Relaxed structures: Nb3Hf on amorphous Al2O3

The learned potential PET-MAD made the oxide and the electrode by melting and quenching. DFT then relaxed the atoms toward forces of 0.1 eV/Å.

A periodic stack of oxide and electrode (Al58Hf16Nb48O87), relaxed in r2SCAN:
209
Lattice="10.5 0 0 0 10.5 0 0 0 26.6582" pbc="T T T"
O 7.721 8.655 0.029
Al 9.928 3.578 0.25
O 1.886 6.4 0.428
O 6.79 6.258 0.587
Al 0.194 6.592 0.617
O 9.074 2.11 0.931
O 1.232 3.497 0.936
O 6.492 3.661 1.009
O 4.447 1.779 1.061
Al 7.26 2.01 1.129
O 3.956 4.722 1.102
O 2.447 9.781 1.24
O 9.857 5.174 1.27
Al 4.949 10.495 1.29
O 6.69 0.304 1.361
Al 9.943 0.616 1.449
O 5.487 8.623 1.486
Al 7.455 9.247 1.667
Al 4.896 3.376 1.761
Al 2.773 5.801 1.832
O 0.178 7.869 1.894
O 0.891 1.284 2.147
Al 1.741 8.575 2.323
Al 6.926 6.227 2.356
O 9.026 9.878 2.381
O 3.023 7.427 2.593
Al 1.337 3.071 2.689
O 7.738 7.773 2.71
Al 2.447 0.554 2.752
O 4.221 10.474 2.933
O 7.346 2.137 2.962
O 7.81 4.874 3.018
Al 9.546 4.974 3.026
Al 4.668 7.915 3.023
O 5.353 6.289 3.133
O 2.106 4.899 3.242
Al 9.418 8.101 3.229
O 2.666 2.185 3.512
O 5.205 3.624 3.453
O 10.33 3.509 3.579
O 1.564 9.733 3.671
O 9.796 6.414 3.926
Al 7.003 3.616 4.015
Al 7.934 1.182 4.335
Al 4.788 5.035 4.498
O 9.688 0.879 4.627
O 4.862 8.639 4.628
Al 4.973 10.414 4.583
O 6.613 0.288 4.943
O 9.94 8.575 4.885
Al 2.243 5.309 5.048
Al 0.343 10.069 4.981
Al 9.967 2.608 5.158
O 8.187 2.818 5.163
O 6.356 4.836 5.232
O 3.707 6.35 5.195
Al 2.852 2.295 5.322
O 3.666 0.681 5.488
O 3.443 3.987 5.526
O 1.127 2.582 5.709
Al 9.985 6.903 5.704
O 0.895 5.834 6.001
Al 4.464 7.689 6.132
O 8.464 6.503 6.518
O 1.167 10.366 6.48
Al 6.858 5.611 6.709
O 5.987 7.221 6.893
Al 2.906 10.44 7.014
O 3.407 8.697 7.086
Nb 1.217 2.127 7.875
Hf 3.611 4.05 7.926
Hf 7.773 8.133 8.002
Hf 7.417 0.622 8.054
Nb 0.868 5.06 8.163
Nb 10.308 10.103 8.224
Nb 6.528 3.414 8.486
Nb 8.886 5.368 8.554
Nb 4.11 1.375 9.083
Nb 5.725 6.049 9.201
Hf 3.216 8.615 9.233
Nb 9.536 2.403 9.361
Nb 0.278 7.735 9.511
Nb 2.803 5.83 10.096
Nb 1.906 2.963 10.413
Nb 1.117 0.174 10.516
Nb 6.732 1.727 10.549
Hf 5.924 9.234 10.485
Nb 8.781 10.024 10.553
Nb 4.638 3.724 10.671
Nb 8.144 7.11 10.682
Nb 7.535 4.439 10.939
Hf 0.042 5.104 11.091
Hf 3.916 0.949 11.79
Nb 9.322 2.466 11.983
Nb 5.442 6.299 11.96
Nb 2.801 7.357 12.192
Hf 10.45 7.916 12.33
Nb 6.901 0.584 12.724
Nb 1.372 2.257 13.098
Nb 7.516 8.352 13.086
Nb 6.04 3.323 13.153
Nb 3.305 4.277 13.168
Nb 4.823 8.977 13.451
Hf 2.06 9.833 13.524
Nb 8.092 5.691 13.611
Hf 9.602 0.033 13.846
Nb 0.583 5.004 13.885
Nb 5.136 6.187 14.494
Nb 3.938 1.531 14.557
Hf 8.6 3.006 14.664
Nb 2.364 7.032 14.891
Nb 6.689 0.56 15.215
Hf 9.917 7.532 15.17
Nb 0.651 1.892 15.728
Nb 7.138 8.186 15.724
Nb 5.604 3.409 15.926
Nb 4.323 9.07 15.985
Hf 2.667 4.275 16.149
Hf 1.28 9.57 16.414
Nb 10.32 5.159 16.476
Nb 7.491 5.645 16.803
Nb 8.938 0.366 16.864
Nb 4.627 6.3 17.21
Hf 3.108 1.414 17.35
Nb 7.915 2.956 17.423
Nb 5.934 0.472 17.62
Nb 1.824 6.954 17.678
Hf 9.291 8.162 18.04
Nb 0.26 3.203 18.162
Nb 6.358 7.983 18.253
Nb 3.487 9.101 18.36
Nb 0.55 0.665 18.548
Nb 5.013 3.942 18.609
Al 8.127 4.44 19.88
O 1.276 6.733 19.892
Al 6.652 1.799 19.993
Al 2.439 2.645 19.985
O 0.875 3.593 20.175
O 3.559 4.039 20.173
O 9.293 8.186 20.16
O 6.64 10.352 20.159
Al 2.617 5.574 20.272
O 6.527 7.709 20.295
O 6.416 4.75 20.39
O 3.853 9.266 20.381
O 8.149 2.631 20.566
O 0.473 0.826 20.664
Al 5.666 6.267 20.834
Al 7.795 9.032 20.753
Al 10.324 6.968 20.944
O 9.455 5.361 20.956
Al 5.086 10.338 21.032
Al 9.471 1.631 21.22
O 3.889 6.563 21.194
O 5.38 1.599 21.372
O 8.714 0.107 21.681
O 2.732 1.817 21.737
Al 0.234 4.314 21.801
Al 3.469 8.32 21.929
Al 1.578 0.492 21.972
O 1.845 5.125 21.962
O 1.93 9.239 22.145
O 10.072 2.771 22.448
Al 4.247 2.303 22.537
O 7.563 8.56 22.487
O 6.023 6.147 22.649
O 4.736 9.508 22.609
O 0.024 7.445 22.773
O 4.43 4.042 22.926
Al 3.212 5.518 22.989
Al 8.315 9.982 23.222
Al 6.079 4.56 23.443
O 3.279 7.296 23.425
O 7.355 3.333 23.543
Al 0.798 8.966 23.53
O 0.809 0.339 23.575
O 10.102 4.921 23.578
Al 6.771 7.448 23.557
O 6.897 0.202 23.934
O 4.599 1.355 24.047
Al 9.333 3.393 24.053
Al 9.625 6.505 24.072
Al 5.274 10.045 24.206
O 9.526 9.249 24.254
O 7.935 6.546 24.436
O 8.986 1.563 24.498
Al 7.258 1.815 24.47
O 2.784 5.379 24.777
O 5.87 8.401 24.782
Al 0.106 1.021 25.068
O 1.935 8.727 25.13
O 5.739 4.789 25.194
Al 2.872 7.146 25.179
O 0.31 2.926 25.353
O 3.58 3.193 25.733
Al 4.657 1.78 25.826
O 8.618 4.096 25.797
O 10.094 7.225 25.766
O 1.852 1.082 25.857
Al 4.1 4.975 25.933
Al 9.273 8.836 25.926
O 6.446 1.889 25.989
Al 1.928 2.824 26.11
O 4.369 10.346 26.056
O 4.323 6.891 26.198
Al 2.546 10.035 26.167
Al 7.081 4.749 26.346
Al 5.956 7.696 26.46
O 10.124 10.331 26.495

A periodic stack of oxide and electrode (Al58Hf16Nb48O87), relaxed in r2SCAN:
209
Lattice="10.5 0 0 0 10.5 0 0 0 27.0695" pbc="T T T"
Al 0.356 0.746 0.141
Al 8.54 8.935 0.072
O 5.975 3.724 0.418
O 3.318 4.585 0.432
Al 2.548 6.278 0.439
O 8.707 4.795 0.603
O 3.872 1.619 0.65
O 6.01 6.198 0.682
Al 5.619 2.037 0.791
Al 2.717 2.957 0.832
Al 3.416 10.355 0.858
O 1.62 10.163 0.963
O 0.877 6.359 1.243
Al 5.481 7.876 1.267
Al 0.916 8.304 1.27
Al 7.057 4.921 1.397
O 9.569 8.351 1.473
O 3.744 7.179 1.578
Al 9.843 5.621 1.739
O 10.141 1.512 1.758
O 4.816 9.692 1.762
O 5.979 1.582 2.453
O 2.176 3.005 2.486
O 7.994 10.044 2.602
Al 0.42 2.774 2.744
O 8.453 6.276 2.661
O 6.455 7.949 2.716
Al 6.208 10.302 2.811
O 10.46 4.467 2.885
Al 8.283 8.173 2.879
O 6.924 4.218 2.999
O 1.648 8.337 2.967
Al 3.091 7.249 3.237
Al 9.236 0.776 3.298
O 2.4 5.694 3.608
Al 6.285 2.712 3.909
Al 2.82 4.007 3.852
O 0.103 1.826 4.149
O 8.011 1.882 4.114
O 4.382 3.333 4.229
Al 7.752 5.284 4.24
O 5.978 9.771 4.444
O 9.981 9.83 4.406
Al 0.593 5.435 4.503
O 4.196 7.848 4.484
Al 0.899 8.76 4.524
Al 6.107 7.923 4.573
O 8.102 7.914 4.606
O 1.453 3.941 5.04
O 9.357 5.279 5.084
O 6.334 6.134 5.082
O 0.79 7.143 5.28
O 5.718 1.622 5.473
O 7.06 3.821 5.519
O 2.087 9.5 5.618
Al 0.709 2.42 5.698
Al 8.02 2.323 5.87
Al 4.228 2.491 5.856
O 2.525 1.853 6.017
Al 3.559 8.551 5.997
Al 9.493 10.19 6.124
Al 6.13 10.437 6.08
Al 8.117 7.633 6.319
O 7.955 0.547 6.385
O 9.591 3.044 6.465
Al 5.942 4.955 6.519
O 6.551 8.461 6.475
O 0.261 0.81 6.584
O 4.492 9.833 6.774
Al 1.987 0.315 6.932
O 4.465 3.905 6.889
Al 9.404 4.823 6.879
O 3.028 7.159 6.917
O 9.396 8.663 6.973
O 8.211 6.132 7.223
Al 1.261 7.065 7.177
O 0.526 5.429 7.292
Nb 2.697 2.843 8.408
Nb 5.823 8.744 8.45
Nb 4.294 0.662 8.586
Nb 10.283 1.874 8.656
Nb 7.538 0.4 8.799
Nb 3.857 6.764 8.829
Nb 5.08 3.952 9.116
Hf 7.22 5.899 9.093
Hf 9.701 8.401 9.124
Hf 0.997 4.919 9.307
Nb 1.487 10.395 9.619
Nb 8.226 3.101 10.06
Nb 1.77 7.465 10.475
Hf 3.976 9.363 10.676
Nb 5.976 1.075 10.756
Nb 9.345 5.753 10.832
Nb 7.461 8.603 10.794
Nb 3.351 2.019 10.934
Hf 9.213 0.414 11.134
Nb 0.648 2.597 11.068
Nb 5.234 6.769 11.083
Nb 3.215 4.879 11.563
Nb 6.176 3.966 11.753
Nb 10.239 8.309 12.167
Nb 1.718 10.421 12.325
Nb 0.645 5.586 12.714
Nb 7.678 6.488 12.73
Nb 9.024 3.494 12.859
Nb 2.898 7.921 13.035
Nb 4.137 0.625 13.088
Nb 7.159 1.478 13.14
Hf 5.965 9.049 13.248
Nb 1.78 2.832 13.43
Nb 4.894 6.134 13.691
Nb 10.179 0.97 13.873
Nb 4.291 3.404 14.066
Nb 8.663 9.259 14.234
Nb 6.928 4.368 14.601
Nb 9.449 6.311 14.869
Hf 2.232 5.677 15.123
Nb 0.805 8.395 15.122
Hf 2.398 0.355 15.434
Hf 5.279 0.938 15.411
Nb 10.339 3.547 15.434
Nb 6.972 7.212 15.463
Nb 4.215 8.422 15.499
Hf 7.92 2.141 16.043
Nb 10.224 0.588 16.515
Nb 4.704 5.77 16.505
Nb 7.149 9.973 16.627
Nb 2.086 2.984 16.821
Nb 4.806 3.17 17.196
Nb 0.155 5.548 17.23
Hf 9.39 8.291 17.269
Hf 7.565 4.955 17.431
Hf 2.655 7.803 17.782
Hf 4.15 10.426 18.043
Hf 6.156 7.811 18.18
Nb 1.286 0.013 18.39
Nb 9.89 3.021 18.401
Nb 2.312 5.046 18.555
Nb 8.628 0.601 18.692
Nb 6.292 2.014 18.744
O 4.32 8.504 19.049
Al 5.032 5.15 19.149
Hf 3.206 2.363 19.757
Al 0.634 7.197 20.103
O 6.497 7.831 20.318
O 1.458 1.003 20.442
O 10.267 3.213 20.442
O 5.069 2.342 20.613
O 9.435 10.414 20.601
O 1.557 5.609 20.673
O 4.416 6.2 20.677
Al 4.772 7.95 20.678
Al 10.264 1.479 20.853
O 9.47 7.492 21.04
Al 2.334 9.879 20.973
O 1.561 8.207 21.428
Al 0.691 4.258 21.462
Al 3.318 5.036 21.464
Al 7.679 7.265 21.486
O 4.108 9.265 21.665
O 2.286 3.425 21.767
Al 9.447 9.133 21.773
O 6.87 1.05 22.238
Al 5.614 2.427 22.323
O 7.808 8.819 22.448
O 7.068 6.061 22.506
O 9.866 1.614 22.647
O 2.183 0.09 22.684
O 4.475 4.013 22.708
O 10.456 4.85 22.849
O 3.036 6.092 22.995
Al 2.015 7.543 23.022
O 4.293 1.471 23.241
Al 8.2 1.881 23.204
O 7.083 3.271 23.235
O 10.306 9.569 23.224
Al 6.937 10.095 23.222
Al 3.029 2.749 23.299
Al 3.855 10.123 23.25
Al 0.716 0.623 23.637
Al 7.058 4.972 23.807
O 1.497 2.156 24.086
Al 4.041 5.161 24.133
O 3.008 8.622 24.064
Al 10.201 5.747 24.243
O 0.645 7.26 24.159
O 5.509 9.751 24.22
O 7.953 0.494 24.401
O 3.003 3.893 24.803
O 8.511 5.335 24.793
Al 10.439 8.838 24.831
O 5.626 5.077 24.96
Al 1.416 3.323 25.362
O 0.616 10.45 25.408
O 0.301 4.666 25.621
O 8.798 2.637 25.669
Al 3.164 8.163 25.716
O 9.21 8.153 25.781
O 3.748 6.468 25.944
Al 8.066 1.145 26.016
Al 5.726 9.887 26.001
Al 9.098 4.263 26.06
O 4.035 9.543 26.425
O 6.358 0.984 26.599
Al 5.006 5.145 26.692
O 1.845 7.896 26.812
O 1.347 2.393 26.894
O 9.072 0.131 26.999
O 6.694 8.788 27.045

A periodic stack of oxide and electrode (Al58Hf16Nb48O87), relaxed in r2SCAN:
209
Lattice="10.5 0 0 0 10.5 0 0 0 27.4359" pbc="T T T"
O 4.045 5.222 0.03
O 2.765 0.202 0.235
O 4.922 2.242 0.221
O 10.203 7.364 0.252
Al 5.804 8.432 0.349
O 5.935 10.144 0.378
Al 5.183 3.974 0.598
O 6.893 4.121 0.604
O 0.435 1.427 0.699
Al 0.735 3.209 0.739
Al 2.427 5.26 0.822
O 7.52 7.985 0.8
Al 5.873 1.101 1.243
O 4.382 8 1.264
O 1.208 9.092 1.371
Al 8.028 3.324 1.603
O 2.308 3.521 1.598
O 7.616 1.553 1.731
O 9.772 3.724 1.657
Al 1.242 0.308 1.883
Al 0.466 7.565 2.018
O 1.647 6.223 2.084
O 4.862 3.959 2.391
Al 7.784 7.537 2.517
O 9.361 6.695 2.596
O 4.938 1.317 2.745
O 6.229 6.696 2.742
Al 3.454 2.705 2.757
Al 8.449 0.402 2.862
O 2.502 0.997 2.873
Al 4.613 7.54 2.907
O 10.237 0.367 3.016
Al 9.595 4.957 3.011
O 7.863 4.359 3.105
Al 6.148 4.937 3.162
O 7.853 9.214 3.185
Al 3.906 0.171 3.59
O 3.69 6.318 3.748
Al 1.864 6.213 3.917
O 0.953 7.777 3.919
O 0.552 4.843 4.007
O 4.467 9.01 3.964
O 8.266 1.074 4.455
O 2.961 3.157 4.471
Al 10.178 0.71 4.865
O 5.85 5.122 4.854
O 7.766 7.228 5.048
Al 7.878 8.944 5.016
Al 1.351 3.76 5.212
O 3.909 0.663 5.267
O 0.117 2.402 5.315
Al 0.554 8.663 5.394
O 9.484 9.496 5.448
O 1.287 10.299 5.383
Al 4.197 5.722 5.467
O 2.333 5.73 5.642
Al 7.159 1.171 5.848
Al 4.044 2.431 5.788
Al 7.276 5.721 5.771
Al 4.866 9.069 5.817
O 6.532 9.894 5.762
O 5.867 2.363 5.982
O 8.512 4.549 6.174
O 4.823 7.296 6.191
Al 2.579 0.225 6.535
O 4.224 4.133 6.575
Al 9.625 3.248 6.674
O 8.503 1.711 6.877
O 0.757 4.281 6.859
O 0.762 7.699 6.867
O 2.79 1.937 7.094
O 3.72 9.479 7.148
O 6.386 5.473 7.332
Al 1.464 5.98 7.329
Al 5.866 3.652 7.398
Nb 9.449 7.957 8.237
Hf 5.163 6.977 8.327
Nb 3.323 3.545 8.501
Nb 8.131 5.066 8.583
Hf 8.661 1.744 8.918
Hf 1.994 8.586 8.925
Hf 1.328 1.189 9.013
Nb 0.37 3.842 9.204
Nb 4.056 0.189 9.252
Nb 6.708 9.791 9.667
Nb 5.876 2.314 9.797
Nb 2.694 5.889 9.994
Nb 10.341 6.499 10.036
Nb 7.447 7.156 10.329
Nb 5.233 4.972 10.477
Nb 9.732 9.415 10.536
Nb 4.476 8.049 10.959
Nb 2.966 2.774 11.089
Nb 8.298 4.255 11.067
Nb 10.401 1.971 11.365
Nb 2.23 10.414 11.553
Nb 7.811 1.26 11.731
Nb 5.047 0.491 11.895
Nb 0.695 4.744 11.893
Nb 1.514 7.829 12.208
Hf 7.125 9.058 12.427
Nb 5.744 3.234 12.486
Hf 9.212 6.885 12.742
Hf 3.426 5.391 12.977
Hf 6.433 6.136 12.962
Nb 9.795 10.245 13.099
Nb 4.269 8.933 13.536
Nb 8.581 3.538 13.765
Hf 0.961 2.639 13.912
Hf 3.768 1.901 14.077
Nb 1.752 10.252 14.336
Nb 0.374 5.504 14.47
Nb 6.554 1.105 14.608
Nb 5.769 4.087 14.935
Nb 10.174 8.293 15.101
Nb 2.343 7.52 15.165
Nb 7.3 8.908 15.194
Nb 5.025 6.901 15.311
Hf 9.514 0.786 15.707
Hf 8.072 6.104 15.806
Hf 2.847 4.567 15.878
Nb 4.269 9.854 16.131
Nb 2.005 1.558 16.505
Nb 0.022 3.645 16.651
Hf 7.761 3.153 16.884
Nb 4.673 2.248 16.976
Nb 1.264 9.529 17.317
Nb 6.926 0.423 17.422
Hf 0.341 6.477 17.379
Nb 5.501 5.127 17.48
Nb 6.204 7.911 17.644
Nb 8.795 8.727 17.553
Nb 3.291 7.18 17.691
Nb 9.662 1.276 18.405
Nb 2.622 4.302 18.539
Nb 3.821 10.498 18.636
Nb 7.861 5.779 18.855
Nb 1.923 1.76 19.075
Al 5.98 2.836 19.203
Hf 10.17 4.127 19.447
O 9.364 2.399 20.181
Al 2.032 6.718 20.152
O 1.434 4.857 20.483
O 4.995 9.951 20.546
O 5.724 2.472 20.936
O 7.663 5.905 20.872
O 0.636 7.566 20.986
Al 9.288 6.898 21.078
O 3.369 7.432 21.242
Al 5.839 0.756 21.401
O 1.324 2.233 21.402
Al 0.985 9.232 21.509
Al 10.135 1.725 21.574
O 8.518 8.322 21.613
Al 3.965 9.029 21.636
O 2.537 10.132 21.643
O 10.2 10.465 21.58
O 3.423 3.085 22.027
O 7.373 0.461 22.088
Al 1.937 4.059 22.051
Al 2.726 1.336 22.346
Al 5.12 3.547 22.34
O 5.028 5.385 22.261
Al 6.81 5.509 22.332
Al 8.64 9.843 22.266
O 2.147 5.825 22.699
O 9.726 6.12 22.688
O 4.648 0.876 22.829
O 6.946 3.784 22.791
Al 3.791 6.54 22.883
O 9.633 2.433 23.104
Al 0.77 6.8 23.224
O 4.389 8.354 23.323
O 1.013 8.59 23.263
O 7.205 6.466 23.724
O 1.493 0.913 23.755
O 1.649 3.656 23.849
Al 8.127 3.063 23.916
O 9.232 10.024 24.014
O 4.745 3.233 24.188
Al 5.379 1.616 24.329
Al 0.527 2.377 24.292
Al 0.559 9.935 24.288
Al 8.977 6.005 24.386
O 7.162 1.609 24.689
Al 3.194 3.948 24.832
O 3.659 5.756 24.772
O 6.515 9.326 24.842
Al 4.641 9.385 24.817
O 8.747 4.362 24.853
O 0.252 6.433 24.913
Al 6.813 7.546 25.007
Al 7.902 10.496 25.106
O 4.466 0.574 25.391
O 10.135 1.798 25.64
O 8.439 7.379 25.614
O 3.547 8.593 25.929
O 0.869 9.707 26.035
O 2.764 2.801 26.093
Al 3.884 6.737 26.275
O 5.649 7.303 26.314
Al 0.64 6.329 26.585
Al 10.336 0.516 26.736
Al 3.591 1.412 26.735
O 8.79 10.045 26.685
O 2.225 6.976 27.069
Al 8.82 8.241 27.074
O 0.989 4.72 27.239
Al 2.267 9.049 27.166

A periodic stack of oxide and electrode (Al58Hf16Nb48O87), relaxed in r2SCAN:
209
Lattice="10.5 0 0 0 10.5 0 0 0 27.7151" pbc="T T T"
O 1.739 1.325 0.224
Al 1.419 8.262 0.363
O 7.813 9.796 0.404
Al 3.604 1.317 0.486
O 4.519 2.861 0.473
O 5.58 7.652 0.743
O 5.012 0.079 0.788
Al 9.279 5.434 0.857
Al 1.988 5.618 0.865
Al 4.33 8.951 0.932
O 8.682 3.722 1.03
Al 6.081 3.377 1.12
O 9.781 0.919 1.21
Al 9.621 9.702 1.177
Al 6.668 0.224 1.366
O 8.128 6.536 1.367
O 7.025 1.946 1.597
O 0.346 5.28 1.615
O 2.398 7.199 1.616
O 0.978 9.472 1.698
Al 1.134 0.958 1.929
Al 9.004 2.25 2.046
O 5.736 4.957 2.001
Al 6.571 6.681 1.991
O 2.993 1.344 2.299
O 2.579 4.623 2.393
O 0.372 2.603 2.557
O 9.211 9.037 2.71
O 4.011 9.056 2.684
Al 0.934 4.214 2.992
Al 4.202 4.882 2.994
O 6.723 10.122 3.08
Al 3.011 7.685 3.155
O 4.304 6.527 3.616
O 6.885 7.497 3.609
O 0.657 0.394 3.718
O 8.639 1.91 3.748
Al 0.276 9.163 3.659
Al 3.602 1.98 3.829
Al 5.092 9.782 3.91
Al 8.027 8.987 4.013
O 4.561 3.559 4.075
O 1.635 8.002 4.198
O 5.027 0.991 4.283
Al 7.057 1.271 4.428
Al 0.129 1.982 4.417
O 0.036 3.997 4.536
O 2.165 2.504 4.738
Al 5.593 7.076 4.787
O 9.583 8.592 4.982
O 5.011 8.643 5.2
O 2.367 5.434 5.28
O 7.769 10.37 5.324
O 6.714 2.611 5.592
O 6.047 5.579 5.619
Al 5.428 3.852 5.684
Al 1.689 6.969 5.689
Al 2.464 3.817 5.923
O 10.25 1.413 6.148
Al 10.278 4.658 6.156
O 0.047 6.425 6.168
Al 8.943 0.263 6.638
O 8.597 4.411 6.603
Al 9.508 7.828 6.576
O 4.016 3.625 6.728
O 7.84 7.324 6.884
O 1.038 3.609 7.042
O 2.266 8.052 6.952
Al 7.642 2.934 7.104
Al 7.247 5.657 7.065
O 2.329 0.704 7.341
O 9.647 9.376 7.501
Al 0.844 1.753 7.623
O 8.083 1.361 7.738
O 6.369 4.123 7.659
Al 2.946 9.543 7.78
Hf 4.42 4.33 8.749
Nb 2.33 6.942 8.868
Hf 7.733 7.847 9.065
Nb 3.18 1.417 9.269
Nb 1.505 4.45 9.256
Nb 5.081 7.458 9.381
Hf 0.099 9.008 9.428
Nb 9.883 6.122 9.587
Hf 5.672 0.05 9.709
Nb 7.54 4.234 9.664
Nb 8.446 1.824 9.914
Nb 3.004 9.073 10.496
Nb 0.959 1.335 10.683
Nb 5.367 2.871 10.935
Nb 8.587 10.098 11.105
Nb 6.953 5.927 11.326
Nb 3.971 6.041 11.315
Nb 2.673 3.398 11.508
Hf 10.281 4.159 11.537
Nb 1.366 6.792 11.683
Nb 5.901 8.632 11.815
Nb 9.334 7.624 11.862
Nb 3.641 0.477 12.176
Hf 6.553 0.952 12.514
Nb 0.825 9.707 12.709
Nb 8.022 3.562 12.83
Nb 9.502 1.325 13.002
Nb 5.637 4.236 13.35
Nb 3.284 8.226 13.251
Nb 1.398 2.023 13.706
Hf 2.908 5.181 13.986
Nb 8.31 6.37 13.975
Nb 5.622 6.886 14.012
Nb 4.064 2.237 14.227
Hf 8.263 9.267 14.201
Hf 0.084 4.696 14.607
Nb 0.921 7.728 14.724
Nb 5.381 9.814 14.844
Nb 6.741 1.956 15.105
Nb 2.823 10.336 15.312
Nb 9.468 2.128 15.739
Nb 7.857 4.668 15.724
Nb 0.232 10.388 15.898
Nb 3.784 7.534 15.974
Nb 1.992 2.833 16.294
Hf 4.939 4.521 16.425
Nb 6.582 7.574 16.46
Nb 9.395 7.521 16.67
Nb 1.968 5.755 16.795
Nb 7.773 10.379 16.866
Nb 4.777 1.56 17.081
Hf 10.247 4.303 17.683
Hf 1.856 8.681 17.677
Nb 7.536 2.8 17.775
Nb 4.952 9.512 17.97
Hf 7.569 5.678 18.419
Nb 10.192 1.591 18.452
Hf 4.466 6.557 18.665
Nb 2.743 3.859 18.769
Nb 9.797 9.446 18.8
Hf 2.745 0.967 19.108
Al 10.407 6.725 19.096
Nb 7.238 8.395 19.128
Nb 5.323 3.208 19.15
Hf 7.124 0.627 19.62
O 9.423 5.283 19.707
Al 8.736 3.628 20.073
O 4.265 4.987 20.096
O 0.266 8.078 20.284
O 1.599 4.452 20.464
O 10.191 2.427 20.865
Al 1.464 2.71 21.08
O 2.225 1.028 21.272
O 7.782 8.071 21.294
O 8.11 0.545 21.596
O 6.368 5.85 21.668
Al 4.787 5.099 21.762
O 8.231 3.573 21.912
Al 0.787 8.258 21.928
Al 1.865 5.233 21.977
Al 8.998 1.976 22.07
Al 8.395 9.426 22.223
O 3.411 6.025 22.413
O 2.378 8.908 22.381
O 0.858 6.563 22.633
Al 6.835 7.317 22.616
Al 3.056 0.277 22.667
Al 7.154 4.659 22.734
O 1.679 3.62 22.759
O 5.552 3.825 22.92
O 10.085 9.215 22.898
Al 3.459 7.7 23.238
O 5.221 7.762 23.223
O 3.508 1.87 23.467
O 7.286 9.056 23.554
O 9.407 1.793 23.752
O 7.617 6.036 23.815
O 4.051 9.928 23.92
Al 5.097 2.44 24.067
Al 5.66 9.237 24.178
Al 2.563 3.357 24.338
Al 0.622 6.037 24.343
O 6.501 1.438 24.5
O 9.884 4.781 24.484
Al 10.365 9.215 24.715
Al 10.117 3.074 24.823
O 2.099 5.172 24.805
O 10.077 7.398 24.936
Al 8.163 1.168 24.951
O 2.921 7.716 24.95
O 1.237 2.499 25.28
O 4.174 3.431 25.256
Al 8.661 6.255 25.285
O 1.322 10.04 25.327
O 8.905 10.077 25.444
Al 3.399 9.45 25.713
O 5.264 8.883 25.879
O 8.812 2.519 25.992
Al 2.897 6.221 26.072
Al 1.76 1.053 26.213
O 4.793 6.035 26.213
O 7.569 7.476 26.195
O 3.49 0.71 26.324
Al 5.824 7.377 26.648
Al 4.586 4.204 26.804
O 8.962 5.274 26.782
Al 8.462 8.901 26.761
Al 8.148 3.733 27.039
O 1.461 6.718 27.125
O 6.436 3.967 27.157
O 3.032 4.868 27.381
O 10.078 8.668 27.494
O 3.018 8.905 27.46
